Relaxed crystal structures

Ti8ON7 (Fm-3m), relaxed in r2SCAN+rVV10:
{"group": "Fm-3m", "cell": {"a": 8.466}, "sites": [["Ti", "8c", 0.25, 0.25, 0.25], ["Ti", "24e", 0.2609, 0, 0], ["O", "4a", 0, 0, 0], ["N", "4b", 0.5, 0.5, 0.5], ["N", "24d", 0, 0.25, 0.25]]}

AlTi7N8 (Fm-3m), relaxed in r2SCAN+rVV10:
{"group": "Fm-3m", "cell": {"a": 8.412}, "sites": [["Al", "4a", 0, 0, 0], ["Ti", "4b", 0.5, 0.5, 0.5], ["Ti", "24d", 0, 0.25, 0.25], ["N", "8c", 0.25, 0.25, 0.25], ["N", "24e", 0.2422, 0, 0]]}

TiTaOs2 (Fm-3m), relaxed in r2SCAN+rVV10:
{"group": "Fm-3m", "cell": {"a": 6.238}, "sites": [["Ti", "4a", 0, 0, 0], ["Ta", "4b", 0.5, 0.5, 0.5], ["Os", "8c", 0.25, 0.25, 0.25]]}

TiNbTc2 (Fm-3m), relaxed in r2SCAN+rVV10:
{"group": "Fm-3m", "cell": {"a": 6.252}, "sites": [["Ti", "4a", 0, 0, 0], ["Nb", "4b", 0.5, 0.5, 0.5], ["Tc", "8c", 0.25, 0.25, 0.25]]}

TiTaRe2 (Fm-3m), relaxed in r2SCAN+rVV10:
{"group": "Fm-3m", "cell": {"a": 6.28}, "sites": [["Ti", "4a", 0, 0, 0], ["Ta", "4b", 0.5, 0.5, 0.5], ["Re", "8c", 0.25, 0.25, 0.25]]}

Ti7MoN8 (Fm-3m), relaxed in PBEsol:
{"group": "Fm-3m", "cell": {"a": 8.426}, "sites": [["Ti", "4a", 0, 0, 0], ["Ti", "24d", 0, 0.25, 0.25], ["Mo", "4b", 0.5, 0.5, 0.5], ["N", "8c", 0.25, 0.25, 0.25], ["N", "24e", 0.2455, 0, 0]]}

AlTi7N8 (Fm-3m), relaxed in PBEsol:
{"group": "Fm-3m", "cell": {"a": 8.377}, "sites": [["Al", "4a", 0, 0, 0], ["Ti", "4b", 0.5, 0.5, 0.5], ["Ti", "24d", 0, 0.25, 0.25], ["N", "8c", 0.25, 0.25, 0.25], ["N", "24e", 0.2428, 0, 0]]}

Ti7VN8 (Fm-3m), relaxed in r2SCAN+rVV10:
{"group": "Fm-3m", "cell": {"a": 8.436}, "sites": [["Ti", "4a", 0, 0, 0], ["Ti", "24d", 0, 0.25, 0.25], ["V", "4b", 0.5, 0.5, 0.5], ["N", "8c", 0.25, 0.25, 0.25], ["N", "24e", 0.2491, 0, 0]]}

Ti2TcIr (Fm-3m), relaxed in r2SCAN+rVV10:
{"group": "Fm-3m", "cell": {"a": 6.156}, "sites": [["Ti", "8c", 0.25, 0.25, 0.25], ["Tc", "4a", 0, 0, 0], ["Ir", "4b", 0.5, 0.5, 0.5]]}

Ti2RuIr (Fm-3m), relaxed in r2SCAN+rVV10:
{"group": "Fm-3m", "cell": {"a": 6.141}, "sites": [["Ti", "8c", 0.25, 0.25, 0.25], ["Ru", "4a", 0, 0, 0], ["Ir", "4b", 0.5, 0.5, 0.5]]}

Ti2TcOs (Fm-3m), relaxed in r2SCAN+rVV10:
{"group": "Fm-3m", "cell": {"a": 6.153}, "sites": [["Ti", "8c", 0.25, 0.25, 0.25], ["Tc", "4a", 0, 0, 0], ["Os", "4b", 0.5, 0.5, 0.5]]}

Ti2ReOs (Fm-3m), relaxed in r2SCAN+rVV10:
{"group": "Fm-3m", "cell": {"a": 6.166}, "sites": [["Ti", "8c", 0.25, 0.25, 0.25], ["Re", "4a", 0, 0, 0], ["Os", "4b", 0.5, 0.5, 0.5]]}
